Relaxed structures from a DFT study of Hf on Ta's site at the 1/2⟨111⟩ edge dislocation in Ta (Im-3m)

They can include metastable forms and reference structures, such as a clean host or a free molecule. Learned potentials proposed many of the starting structures, and made any amorphous part.

The defect in the dipole's cell (HfTa413), relaxed in PBEsol with the first 230 atoms held:
414
Lattice="32.7401 0 0 0.522 27.8847 -2.6796 0 0 8.0389" pbc="T T T"
Ta 11.855 17.828 -1.352
Ta 14.636 17.769 -1.359
Ta 6.124 22.392 -1.351
Ta 14.77 22.425 -1.352
Ta 9.01 22.459 -1.354
Ta 11.891 22.471 -1.352
Ta 20.839 26.683 -1.354
Ta 3.021 26.77 -1.357
Ta 6.016 26.922 -1.368
Ta 8.977 27.024 -1.365
Ta 6.289 17.736 -1.341
Ta 9.064 17.816 -1.35
Ta 17.841 26.846 -1.341
Ta 11.919 27.045 -1.347
Ta 14.866 26.98 -1.337
Ta 6.184 5.792 -0.051
Ta 9.29 5.956 -0.074
Ta 5.526 10.532 -0.064
Ta 8.22 10.731 -0.057
Ta 27.271 0.84 -0.009
Ta 24.329 0.877 -0.025
Ta 30.217 0.892 0.003
Ta 0.45 1.016 0.001
Ta 21.366 0.99 -0.026
Ta 18.372 1.148 -0.014
Ta 3.452 1.175 -0.011
Ta 6.456 1.334 -0.024
Ta 15.372 1.312 -0.002
Ta 9.433 1.44 -0.022
Ta 12.394 1.43 0
Ta 24.4 5.441 -0.013
Ta 27.278 5.415 -0.011
Ta 30.16 5.448 -0.01
Ta 0.31 5.53 -0.017
Ta 21.514 5.519 -0.007
Ta 3.221 5.647 -0.031
Ta 18.609 5.633 0.006
Ta 15.654 5.775 0.022
Ta 16.301 10.52 0.037
Ta 13.612 10.721 0.035
Ta 10.917 10.816 -0.008
Ta 8.166 15.443 -0.017
Ta 13.68 15.44 -0.005
Ta 10.923 15.487 -0.01
Ta 8.097 20.133 -0.005
Ta 13.757 20.134 -0.019
Ta 10.927 20.164 -0.012
Ta 5.075 24.625 -0.025
Ta 16.786 24.638 0.001
Ta 8.014 24.724 -0.022
Ta 13.852 24.733 -0.004
Ta 10.933 24.766 -0.014
Ta 12.561 5.95 0.053
Ta 7.46 8.271 1.176
Ta 10.058 8.4 1.231
Ta 26.304 3.124 1.326
Ta 29.222 3.143 1.336
Ta 23.382 3.18 1.318
Ta 32.152 3.226 1.341
Ta 20.44 3.291 1.316
Ta 2.375 3.358 1.334
Ta 17.459 3.445 1.331
Ta 5.379 3.523 1.317
Ta 14.437 3.62 1.349
Ta 8.407 3.675 1.308
Ta 11.422 3.705 1.332
Ta 2.052 7.918 1.29
Ta 4.8 8.064 1.252
Ta 7.261 13.045 1.297
Ta 10 13.134 1.318
Ta 15.557 17.735 1.316
Ta 7.211 17.77 1.335
Ta 9.994 17.827 1.328
Ta 12.784 17.816 1.326
Ta 7.087 22.419 1.327
Ta 15.732 22.398 1.326
Ta 9.971 22.469 1.326
Ta 12.85 22.462 1.329
Ta 1.018 26.662 1.331
Ta 4.022 26.824 1.318
Ta 18.84 26.792 1.334
Ta 15.854 26.941 1.343
Ta 7.006 26.964 1.311
Ta 9.959 27.041 1.319
Ta 12.899 27.032 1.338
Ta 17.931 8 1.388
Ta 15.235 8.176 1.435
Ta 15.479 12.982 1.357
Ta 12.756 13.113 1.352
Ta 12.629 8.385 1.503
Ta 4.202 5.692 2.644
Ta 7.202 5.856 2.614
Ta 10.363 5.958 2.646
Ta 6.424 10.602 2.617
Ta 9.121 10.777 2.63
Ta 28.251 0.848 2.677
Ta 22.357 0.944 2.652
Ta 25.311 0.855 2.658
Ta 31.204 0.927 2.684
Ta 1.449 1.067 2.677
Ta 19.371 1.094 2.661
Ta 4.454 1.229 2.664
Ta 16.371 1.258 2.674
Ta 7.45 1.376 2.654
Ta 13.385 1.398 2.68
Ta 10.42 1.453 2.664
Ta 25.359 5.426 2.667
Ta 28.238 5.42 2.67
Ta 22.477 5.488 2.669
Ta 31.122 5.47 2.668
Ta 1.277 5.566 2.659
Ta 19.581 5.592 2.681
Ta 16.645 5.724 2.694
Ta 13.601 5.907 2.734
Ta 17.199 10.456 2.713
Ta 14.51 10.66 2.716
Ta 11.815 10.803 2.696
Ta 6.336 15.366 2.664
Ta 14.595 15.405 2.675
Ta 9.084 15.467 2.664
Ta 11.843 15.481 2.672
Ta 6.216 20.083 2.682
Ta 9.04 20.15 2.671
Ta 14.699 20.112 2.657
Ta 11.871 20.161 2.666
Ta 17.771 24.595 2.679
Ta 6.058 24.664 2.655
Ta 8.988 24.746 2.66
Ta 14.828 24.707 2.678
Ta 11.906 24.763 2.67
Ta 8.321 8.349 3.827
Ta 5.696 8.124 3.917
Ta 27.276 3.122 4.009
Ta 21.424 3.248 3.995
Ta 24.357 3.154 4
Ta 30.196 3.165 4.017
Ta 0.395 3.265 4.02
Ta 3.371 3.411 4.008
Ta 18.457 3.39 4.005
Ta 6.389 3.582 3.99
Ta 15.448 3.561 4.022
Ta 9.412 3.696 3.997
Ta 12.428 3.689 4.02
Ta 2.975 7.963 3.957
Ta 10.906 8.393 4.021
Ta 5.456 12.93 3.983
Ta 16.379 12.921 4.033
Ta 8.17 13.087 3.979
Ta 10.92 13.139 4.009
Ta 13.668 13.081 4.038
Ta 8.136 17.797 4.011
Ta 10.925 17.831 4.008
Ta 13.711 17.797 4.004
Ta 5.159 22.36 4.012
Ta 8.049 22.442 4.005
Ta 13.809 22.446 4.009
Ta 16.695 22.367 4.003
Ta 10.931 22.473 4.006
Ta 2.019 26.716 4.007
Ta 19.839 26.737 4.01
Ta 5.021 26.875 3.994
Ta 16.845 26.896 4.022
Ta 7.993 26.998 3.992
Ta 10.939 27.048 4.005
Ta 13.882 27.01 4.021
Ta 18.849 7.953 4.055
Ta 16.126 8.109 4.093
Ta 13.497 8.335 4.184
Ta 26.291 0.843 5.343
Ta 23.344 0.906 5.332
Ta 20.37 1.039 5.337
Ta 17.372 1.202 5.349
Ta 5.456 1.284 5.339
Ta 8.444 1.413 5.335
Ta 26.318 5.417 5.347
Ta 29.198 5.43 5.35
Ta 23.439 5.462 5.347
Ta 32.085 5.498 5.346
Ta 2.246 5.605 5.333
Ta 5.189 5.74 5.317
Ta 8.249 5.922 5.276
Ta 4.627 10.466 5.299
Ta 7.32 10.672 5.3
Ta 10.018 10.806 5.327
Ta 7.25 15.409 5.342
Ta 10.004 15.482 5.346
Ta 12.814 20.15 5.343
Ta 15.638 20.085 5.333
Ta 9.983 20.16 5.349
Ta 4.088 24.581 5.337
Ta 7.038 24.697 5.336
Ta 9.961 24.76 5.342
Ta 29.233 0.866 5.36
Ta 32.195 0.968 5.363
Ta 2.45 1.121 5.352
Ta 11.407 1.449 5.353
Ta 14.378 1.357 5.36
Ta 20.549 5.554 5.356
Ta 17.63 5.677 5.368
Ta 14.644 5.837 5.394
Ta 11.507 5.959 5.377
Ta 15.404 10.589 5.397
Ta 12.712 10.77 5.39
Ta 15.508 15.362 5.352
Ta 12.762 15.465 5.354
Ta 7.156 20.11 5.358
Ta 15.805 24.675 5.359
Ta 12.879 24.753 5.352
Ta 9.189 8.391 6.52
Ta 3.892 8.011 6.624
Ta 6.586 8.191 6.572
Ta 25.331 3.135 6.682
Ta 28.249 3.129 6.692
Ta 22.405 3.211 6.675
Ta 31.172 3.193 6.699
Ta 1.382 3.31 6.697
Ta 19.451 3.338 6.679
Ta 4.373 3.466 6.682
Ta 16.456 3.501 6.696
Ta 7.401 3.637 6.664
Ta 10.419 3.708 6.684
Ta 13.432 3.663 6.708
Ta 19.771 7.909 6.722
Ta 6.357 12.991 6.659
Ta 14.575 13.037 6.719
Ta 9.083 13.117 6.666
Ta 11.839 13.132 6.7
Ta 17.023 8.051 6.76
Ta 14.357 8.252 6.83
Ta 11.758 8.401 6.805
Ta 25.496 17.118 -1.422
Ta 22.797 17.292 -1.403
Ta 20.104 17.489 -1.395
Ta 17.389 17.65 -1.374
Ta 26.72 21.949 -1.376
Ta 23.569 22.046 -1.405
Ta 20.579 22.209 -1.374
Ta 17.659 22.332 -1.361
Ta 26.803 26.442 -1.357
Ta 23.831 26.529 -1.364
Ta 28.201 17.082 -1.289
Ta 30.89 17.219 -1.292
Ta 0.841 17.425 -1.297
Ta 3.548 17.599 -1.322
Ta 29.959 21.969 -1.273
Ta 33.02 22.151 -1.32
Ta 3.224 22.285 -1.336
Ta 29.769 26.479 -1.339
Ta 32.756 26.607 -1.344
Ta 24.705 19.548 -0.201
Ta 22.078 19.777 -0.104
Ta 19.356 19.933 -0.061
Ta 24.495 10.089 -0.008
Ta 27.282 10.052 -0.013
Ta 30.071 10.091 -0.016
Ta 21.729 10.19 0.003
Ta 32.837 10.194 -0.027
Ta 2.827 10.345 -0.049
Ta 18.998 10.336 0.022
Ta 27.287 14.739 -0.013
Ta 24.538 14.805 -0.048
Ta 30.036 14.803 0.022
Ta 21.822 14.96 -0.04
Ta 32.753 14.958 0.016
Ta 2.713 15.146 0.002
Ta 19.124 15.145 -0.027
Ta 5.426 15.316 -0.012
Ta 16.416 15.312 -0.011
Ta 27.296 19.509 -0.017
Ta 2.493 19.928 0.039
Ta 5.279 20.051 0.008
Ta 16.573 20.053 -0.031
Ta 25.781 24.205 -0.021
Ta 28.802 24.2 -0.003
Ta 22.762 24.324 -0.028
Ta 31.824 24.31 0.007
Ta 2.1 24.48 -0.012
Ta 19.753 24.496 -0.01
Ta 32.511 19.77 0.084
Ta 29.885 19.541 0.179
Ta 26.337 7.725 1.329
Ta 29.169 7.738 1.323
Ta 23.508 7.774 1.338
Ta 31.993 7.805 1.314
Ta 26.364 12.403 1.323
Ta 29.127 12.408 1.33
Ta 23.61 12.479 1.319
Ta 31.873 12.524 1.332
Ta 20.883 12.624 1.33
Ta 1.855 12.684 1.32
Ta 18.178 12.797 1.344
Ta 4.557 12.866 1.308
Ta 26.375 17.083 1.259
Ta 23.69 17.224 1.269
Ta 21.003 17.428 1.276
Ta 18.298 17.601 1.299
Ta 27.846 21.949 1.35
Ta 24.618 21.978 1.253
Ta 21.566 22.162 1.3
Ta 4.193 22.325 1.337
Ta 18.627 22.294 1.313
Ta 27.791 26.44 1.332
Ta 24.824 26.49 1.316
Ta 30.763 26.515 1.341
Ta 21.839 26.626 1.322
Ta 20.699 7.868 1.352
Ta 29.081 17.116 1.394
Ta 31.785 17.287 1.381
Ta 1.741 17.487 1.373
Ta 4.456 17.649 1.351
Ta 31.01 22.036 1.386
Ta 1.27 22.2 1.353
Ta 25.575 19.504 2.485
Ta 22.969 19.711 2.55
Ta 1.012 10.239 2.646
Ta 3.729 10.403 2.624
Ta 25.452 14.776 2.644
Ta 22.725 14.898 2.632
Ta 20.024 15.085 2.648
Ta 20.274 19.887 2.603
Ta 17.506 20.017 2.642
Ta 23.772 24.267 2.646
Ta 25.421 10.067 2.668
Ta 28.213 10.055 2.669
Ta 30.998 10.118 2.661
Ta 22.648 10.15 2.678
Ta 19.904 10.283 2.694
Ta 28.217 14.714 2.661
Ta 30.948 14.844 2.704
Ta 0.913 15.02 2.689
Ta 3.614 15.205 2.678
Ta 17.321 15.259 2.665
Ta 0.671 19.831 2.746
Ta 3.417 19.972 2.706
Ta 26.788 24.193 2.666
Ta 29.808 24.221 2.688
Ta 20.752 24.441 2.663
Ta 32.834 24.37 2.68
Ta 3.096 24.533 2.662
Ta 28.154 19.536 2.769
Ta 30.754 19.617 2.827
Ta 24.549 17.164 3.941
Ta 25.642 21.947 3.941
Ta 27.281 7.721 4.007
Ta 0.189 7.839 3.988
Ta 21.633 7.833 4.025
Ta 24.449 7.752 4.015
Ta 30.112 7.754 4
Ta 24.524 12.443 3.997
Ta 27.283 12.389 4.006
Ta 30.042 12.443 4.016
Ta 21.787 12.57 4.004
Ta 32.782 12.572 4.009
Ta 2.756 12.743 3.996
Ta 19.078 12.738 4.019
Hf 27.288 17.068 4.005
Ta 21.894 17.363 3.957
Ta 2.641 17.546 4.048
Ta 19.204 17.548 3.97
Ta 5.371 17.695 4.024
Ta 16.474 17.695 3.991
Ta 22.556 22.111 3.971
Ta 32.029 22.1 4.049
Ta 2.25 22.244 4.028
Ta 19.601 22.253 3.988
Ta 25.815 26.459 3.997
Ta 28.779 26.452 4.018
Ta 22.838 26.575 3.998
Ta 31.757 26.558 4.019
Ta 30.031 17.161 4.073
Ta 32.69 17.36 4.061
Ta 28.937 21.944 4.074
Ta 26.437 19.536 5.236
Ta 23.835 19.626 5.193
Ta 26.351 10.054 5.346
Ta 29.144 10.069 5.346
Ta 31.919 10.154 5.337
Ta 1.921 10.29 5.319
Ta 23.626 14.846 5.31
Ta 20.923 15.021 5.325
Ta 18.224 15.203 5.338
Ta 21.178 19.838 5.272
Ta 18.434 19.976 5.311
Ta 24.776 24.229 5.328
Ta 27.795 24.191 5.349
Ta 21.754 24.385 5.338
Ta 23.569 10.115 5.354
Ta 20.814 10.233 5.368
Ta 18.097 10.394 5.388
Ta 26.356 14.715 5.352
Ta 29.122 14.773 5.37
Ta 31.85 14.896 5.383
Ta 1.811 15.085 5.367
Ta 4.518 15.263 5.352
Ta 1.575 19.882 5.414
Ta 4.345 20.013 5.374
Ta 30.813 24.255 5.372
Ta 1.099 24.425 5.354
Ta 18.76 24.547 5.355
Ta 29.013 19.502 5.527
Ta 31.62 19.702 5.471
Ta 25.392 7.736 6.692
Ta 28.225 7.726 6.685
Ta 22.568 7.8 6.701
Ta 31.053 7.778 6.676
Ta 1.123 7.876 6.66
Ta 25.439 12.408 6.682
Ta 28.202 12.403 6.688
Ta 22.694 12.523 6.681
Ta 30.957 12.479 6.694
Ta 0.948 12.627 6.684
Ta 19.978 12.679 6.694
Ta 3.657 12.803 6.671
Ta 17.278 12.858 6.708

The defect in the dipole's cell (HfTa413), relaxed in PBEsol with the first 232 atoms held:
414
Lattice="32.7401 0 0 0.522 27.8847 -2.6796 0 0 8.0389" pbc="T T T"
Ta 25.494 17.116 -1.394
Ta 26.711 21.93 -1.378
Ta 26.803 26.438 -1.357
Ta 23.833 26.528 -1.364
Ta 3.021 26.77 -1.357
Ta 28.187 17.083 -1.33
Ta 30.885 17.22 -1.304
Ta 0.838 17.426 -1.303
Ta 29.965 21.97 -1.281
Ta 33.022 22.151 -1.322
Ta 29.767 26.477 -1.339
Ta 32.755 26.607 -1.344
Ta 24.707 19.549 -0.19
Ta 6.184 5.792 -0.051
Ta 9.29 5.956 -0.074
Ta 5.526 10.532 -0.064
Ta 27.271 0.84 -0.009
Ta 24.329 0.877 -0.025
Ta 30.217 0.892 0.003
Ta 0.45 1.016 0.001
Ta 21.366 0.99 -0.026
Ta 3.452 1.175 -0.011
Ta 24.4 5.441 -0.013
Ta 27.278 5.415 -0.011
Ta 30.16 5.448 -0.01
Ta 0.31 5.53 -0.017
Ta 21.514 5.519 -0.007
Ta 3.221 5.647 -0.031
Ta 18.609 5.633 0.006
Ta 15.654 5.775 0.022
Ta 24.496 10.09 -0.008
Ta 27.282 10.057 -0.012
Ta 30.071 10.093 -0.016
Ta 21.73 10.191 0.004
Ta 32.836 10.195 -0.029
Ta 2.827 10.346 -0.049
Ta 18.999 10.337 0.022
Ta 27.287 14.749 -0.013
Ta 24.538 14.805 -0.042
Ta 30.036 14.803 0.017
Ta 32.749 14.962 0.012
Ta 27.296 19.495 -0.019
Ta 25.784 24.198 -0.024
Ta 28.8 24.193 -0.001
Ta 31.823 24.31 0.005
Ta 2.1 24.481 -0.013
Ta 12.561 5.95 0.053
Ta 32.509 19.768 0.077
Ta 29.882 19.544 0.167
Ta 7.46 8.271 1.176
Ta 10.058 8.4 1.231
Ta 26.304 3.124 1.326
Ta 29.222 3.143 1.336
Ta 23.382 3.18 1.318
Ta 32.152 3.226 1.341
Ta 20.44 3.291 1.316
Ta 2.375 3.358 1.334
Ta 17.459 3.445 1.331
Ta 5.379 3.523 1.317
Ta 14.437 3.62 1.349
Ta 8.407 3.675 1.308
Ta 11.422 3.705 1.332
Ta 26.337 7.727 1.329
Ta 29.168 7.74 1.324
Ta 23.509 7.775 1.338
Ta 31.992 7.807 1.313
Ta 2.052 7.918 1.29
Ta 4.8 8.064 1.252
Ta 26.363 12.407 1.323
Ta 29.122 12.422 1.332
Ta 23.611 12.481 1.321
Ta 31.87 12.525 1.331
Ta 1.853 12.686 1.319
Ta 26.391 17.084 1.301
Ta 24.613 21.978 1.26
Ta 27.791 26.436 1.332
Ta 24.826 26.488 1.315
Ta 30.761 26.514 1.341
Ta 1.018 26.662 1.331
Ta 20.7 7.869 1.353
Ta 17.931 8 1.388
Ta 15.235 8.176 1.435
Ta 29.084 17.113 1.366
Ta 31.781 17.29 1.379
Ta 1.737 17.488 1.371
Ta 27.856 21.93 1.352
Ta 31.011 22.037 1.38
Ta 1.268 22.199 1.351
Ta 12.629 8.385 1.503
Ta 25.575 19.501 2.494
Ta 4.202 5.692 2.644
Ta 7.202 5.856 2.614
Ta 10.363 5.958 2.646
Ta 1.011 10.242 2.645
Ta 3.728 10.404 2.624
Ta 6.424 10.602 2.617
Ta 25.45 14.774 2.645
Ta 23.775 24.265 2.647
Ta 28.251 0.848 2.677
Ta 22.357 0.944 2.652
Ta 25.311 0.855 2.658
Ta 31.204 0.927 2.684
Ta 1.449 1.067 2.677
Ta 4.454 1.229 2.664
Ta 25.359 5.426 2.667
Ta 28.238 5.42 2.67
Ta 22.477 5.488 2.669
Ta 31.122 5.47 2.668
Ta 1.277 5.566 2.659
Ta 19.581 5.592 2.681
Ta 16.645 5.724 2.694
Ta 13.601 5.907 2.734
Ta 25.423 10.071 2.669
Ta 28.213 10.061 2.667
Ta 30.996 10.12 2.661
Ta 22.649 10.151 2.679
Ta 19.905 10.285 2.695
Ta 28.207 14.755 2.678
Ta 30.944 14.846 2.698
Ta 0.909 15.026 2.688
Ta 0.666 19.828 2.743
Ta 26.79 24.183 2.664
Ta 29.805 24.215 2.688
Ta 32.833 24.369 2.678
Ta 28.145 19.488 2.77
Ta 30.743 19.623 2.818
Ta 8.321 8.349 3.827
Ta 5.696 8.124 3.917
Ta 25.653 21.937 3.944
Ta 27.276 3.122 4.009
Ta 21.424 3.248 3.995
Ta 24.357 3.154 4
Ta 30.196 3.165 4.017
Ta 0.395 3.265 4.02
Ta 3.371 3.411 4.008
Ta 18.457 3.39 4.005
Ta 6.389 3.582 3.99
Ta 15.448 3.561 4.022
Ta 9.412 3.696 3.997
Ta 12.428 3.689 4.02
Ta 27.281 7.724 4.008
Ta 0.189 7.84 3.988
Ta 21.633 7.833 4.026
Ta 24.45 7.754 4.015
Ta 30.111 7.757 4.001
Ta 2.975 7.963 3.957
Ta 10.906 8.393 4.021
Ta 24.526 12.447 4
Ta 27.283 12.402 4.006
Ta 30.04 12.447 4.013
Ta 21.789 12.573 4.006
Ta 32.78 12.575 4.008
Ta 2.755 12.745 3.994
Ta 27.288 17.072 4.005
Ta 24.593 17.164 3.961
Ta 32.027 22.1 4.046
Ta 28.777 26.449 4.018
Ta 25.816 26.456 3.996
Ta 22.84 26.574 3.997
Ta 31.755 26.557 4.019
Ta 2.019 26.716 4.007
Ta 18.849 7.953 4.055
Ta 16.126 8.109 4.093
Ta 29.986 17.161 4.052
Ta 32.679 17.36 4.059
Ta 28.924 21.933 4.071
Ta 13.497 8.335 4.184
Ta 26.445 19.487 5.234
Ta 26.291 0.843 5.343
Ta 23.344 0.906 5.332
Ta 20.37 1.039 5.337
Ta 26.318 5.417 5.347
Ta 29.198 5.43 5.35
Ta 23.439 5.462 5.347
Ta 32.085 5.498 5.346
Ta 2.246 5.605 5.333
Ta 5.189 5.74 5.317
Ta 8.249 5.922 5.276
Ta 26.352 10.06 5.348
Ta 29.143 10.073 5.346
Ta 31.918 10.155 5.336
Ta 1.921 10.292 5.318
Ta 4.627 10.466 5.299
Ta 23.631 14.848 5.316
Ta 26.367 14.756 5.335
Ta 24.78 24.224 5.327
Ta 29.233 0.866 5.36
Ta 32.195 0.968 5.363
Ta 2.45 1.121 5.352
Ta 20.549 5.554 5.356
Ta 17.63 5.677 5.368
Ta 14.644 5.837 5.394
Ta 11.507 5.959 5.377
Ta 23.571 10.117 5.355
Ta 20.815 10.236 5.369
Ta 29.124 14.773 5.369
Ta 31.848 14.901 5.376
Ta 1.809 15.088 5.364
Ta 27.793 24.181 5.35
Ta 30.811 24.254 5.37
Ta 1.099 24.425 5.352
Ta 29.014 19.499 5.517
Ta 31.619 19.701 5.46
Ta 9.189 8.391 6.52
Ta 3.892 8.011 6.624
Ta 6.586 8.191 6.572
Ta 25.331 3.135 6.682
Ta 28.249 3.129 6.692
Ta 22.405 3.211 6.675
Ta 31.172 3.193 6.699
Ta 1.382 3.31 6.697
Ta 19.451 3.338 6.679
Ta 4.373 3.466 6.682
Ta 16.456 3.501 6.696
Ta 7.401 3.637 6.664
Ta 10.419 3.708 6.684
Ta 13.432 3.663 6.708
Ta 25.393 7.737 6.691
Ta 28.225 7.728 6.686
Ta 22.569 7.802 6.701
Ta 31.052 7.78 6.677
Ta 1.123 7.877 6.66
Ta 19.771 7.909 6.722
Ta 25.444 12.422 6.681
Ta 28.203 12.407 6.689
Ta 22.698 12.524 6.682
Ta 30.956 12.482 6.692
Ta 0.948 12.629 6.683
Ta 3.656 12.804 6.67
Ta 17.023 8.051 6.76
Ta 14.357 8.252 6.83
Ta 11.758 8.401 6.805
Ta 22.802 17.294 -1.4
Ta 20.11 17.489 -1.391
Ta 17.392 17.647 -1.369
Ta 14.634 17.772 -1.363
Ta 23.571 22.047 -1.399
Ta 20.583 22.209 -1.371
Ta 17.663 22.333 -1.357
Ta 14.768 22.425 -1.354
Ta 9.001 22.464 -1.353
Ta 20.84 26.683 -1.353
Ta 6.014 26.924 -1.367
Ta 8.975 27.026 -1.365
Ta 3.543 17.599 -1.324
Ta 6.284 17.731 -1.341
Ta 9.058 17.811 -1.349
Ta 11.841 17.785 -1.331
Ta 3.222 22.286 -1.338
Ta 6.119 22.395 -1.35
Ta 11.875 22.517 -1.328
Ta 17.842 26.846 -1.341
Ta 14.868 26.984 -1.336
Ta 11.919 27.051 -1.349
Ta 8.219 10.73 -0.056
Ta 22.081 19.774 -0.097
Ta 19.361 19.931 -0.055
Ta 18.373 1.149 -0.014
Ta 6.455 1.335 -0.024
Ta 15.373 1.314 -0.002
Ta 9.432 1.442 -0.022
Ta 12.394 1.434 0
Ta 16.302 10.52 0.037
Ta 13.612 10.718 0.034
Ta 10.916 10.815 -0.007
Ta 21.827 14.962 -0.037
Ta 2.709 15.146 0.001
Ta 19.127 15.145 -0.026
Ta 5.423 15.314 -0.012
Ta 16.419 15.309 -0.009
Ta 8.162 15.442 -0.016
Ta 13.68 15.436 -0.006
Ta 10.919 15.473 -0.006
Ta 2.49 19.927 0.038
Ta 5.274 20.05 0.006
Ta 8.091 20.132 -0.005
Ta 13.774 20.133 0.028
Ta 16.582 20.053 -0.027
Ta 10.926 20.163 -0.03
Ta 22.765 24.323 -0.026
Ta 19.756 24.496 -0.01
Ta 5.073 24.627 -0.024
Ta 16.791 24.64 0.001
Ta 8.009 24.726 -0.02
Ta 13.854 24.736 -0.006
Ta 10.927 24.779 -0.01
Ta 20.884 12.625 1.33
Ta 18.18 12.797 1.345
Ta 4.555 12.865 1.307
Ta 7.26 13.044 1.298
Ta 9.999 13.133 1.319
Ta 23.697 17.223 1.28
Ta 21.009 17.427 1.283
Ta 4.452 17.648 1.349
Ta 18.305 17.598 1.302
Ta 15.56 17.732 1.317
Ta 7.206 17.767 1.334
Ta 9.992 17.825 1.33
Ta 12.784 17.807 1.327
Ta 21.569 22.161 1.302
Ta 4.189 22.325 1.336
Ta 18.634 22.295 1.315
Ta 7.081 22.421 1.326
Ta 15.736 22.4 1.327
Ta 9.967 22.471 1.326
Ta 12.85 22.469 1.329
Ta 21.842 26.627 1.321
Ta 4.021 26.825 1.319
Ta 18.842 26.793 1.334
Ta 15.855 26.943 1.342
Ta 7.004 26.966 1.312
Ta 9.958 27.042 1.321
Ta 12.899 27.035 1.339
Ta 15.479 12.981 1.356
Ta 12.756 13.108 1.351
Ta 9.121 10.777 2.631
Ta 22.728 14.902 2.639
Ta 20.029 15.084 2.65
Ta 22.971 19.708 2.56
Ta 20.278 19.885 2.608
Ta 17.513 20.017 2.642
Ta 11.853 20.16 2.619
Ta 19.373 1.094 2.661
Ta 16.373 1.26 2.674
Ta 7.449 1.378 2.654
Ta 13.385 1.4 2.68
Ta 10.419 1.454 2.665
Ta 17.2 10.455 2.713
Ta 14.51 10.659 2.715
Ta 11.814 10.8 2.696
Ta 3.612 15.204 2.676
Ta 17.326 15.258 2.665
Ta 6.335 15.366 2.665
Ta 14.6 15.39 2.671
Ta 9.082 15.465 2.664
Ta 11.843 15.477 2.675
Ta 3.413 19.972 2.704
Ta 6.213 20.082 2.677
Ta 9.031 20.149 2.667
Ta 14.7 20.111 2.676
Ta 20.756 24.441 2.665
Ta 3.096 24.533 2.662
Ta 17.776 24.597 2.678
Ta 6.057 24.664 2.656
Ta 8.984 24.748 2.66
Ta 14.835 24.72 2.674
Ta 11.904 24.766 2.672
Ta 19.08 12.737 4.021
Ta 5.456 12.93 3.983
Ta 16.381 12.92 4.032
Ta 8.169 13.087 3.98
Ta 10.919 13.134 4.009
Ta 13.668 13.075 4.038
Ta 21.906 17.363 3.96
Ta 2.638 17.545 4.044
Ta 19.211 17.543 3.973
Ta 5.368 17.694 4.023
Ta 16.483 17.691 3.992
Ta 8.135 17.794 4.008
Ta 10.927 17.834 4.013
Ta 13.726 17.753 3.984
Ta 22.56 22.11 3.974
Ta 2.248 22.244 4.026
Ta 19.606 22.255 3.99
Ta 5.157 22.361 4.011
Ta 8.047 22.443 4.003
Ta 16.705 22.373 4.002
Ta 10.934 22.472 4.01
Ta 13.829 22.492 3.987
Ta 19.842 26.738 4.01
Ta 5.02 26.876 3.995
Ta 16.848 26.899 4.022
Ta 7.992 26.998 3.993
Ta 13.882 27.017 4.023
Ta 10.937 27.052 4.005
Ta 23.848 19.631 5.202
Ta 17.374 1.204 5.349
Ta 5.455 1.284 5.339
Ta 8.442 1.415 5.335
Ta 7.32 10.672 5.3
Ta 10.018 10.805 5.327
Ta 20.927 15.026 5.327
Ta 18.227 15.2 5.34
Ta 7.247 15.406 5.342
Ta 10.001 15.478 5.346
Ta 21.186 19.833 5.276
Ta 18.449 19.976 5.313
Ta 15.689 20.087 5.337
Ta 9.931 20.163 5.345
Hf 12.813 20.153 5.343
Ta 21.758 24.384 5.34
Ta 4.086 24.582 5.337
Ta 7.034 24.699 5.336
Ta 9.957 24.764 5.341
Ta 14.378 1.359 5.359
Ta 11.407 1.451 5.353
Ta 18.097 10.394 5.388
Ta 15.405 10.588 5.397
Ta 12.712 10.767 5.389
Ta 4.516 15.261 5.351
Ta 15.509 15.358 5.353
Ta 12.762 15.452 5.354
Ta 1.573 19.88 5.41
Ta 4.341 20.013 5.373
Ta 7.141 20.11 5.357
Ta 18.765 24.549 5.355
Ta 15.81 24.679 5.361
Ta 12.879 24.763 5.353
Ta 19.981 12.681 6.695
Ta 17.279 12.857 6.708
Ta 6.356 12.99 6.659
Ta 14.576 13.033 6.718
Ta 9.081 13.116 6.667
Ta 11.839 13.125 6.699
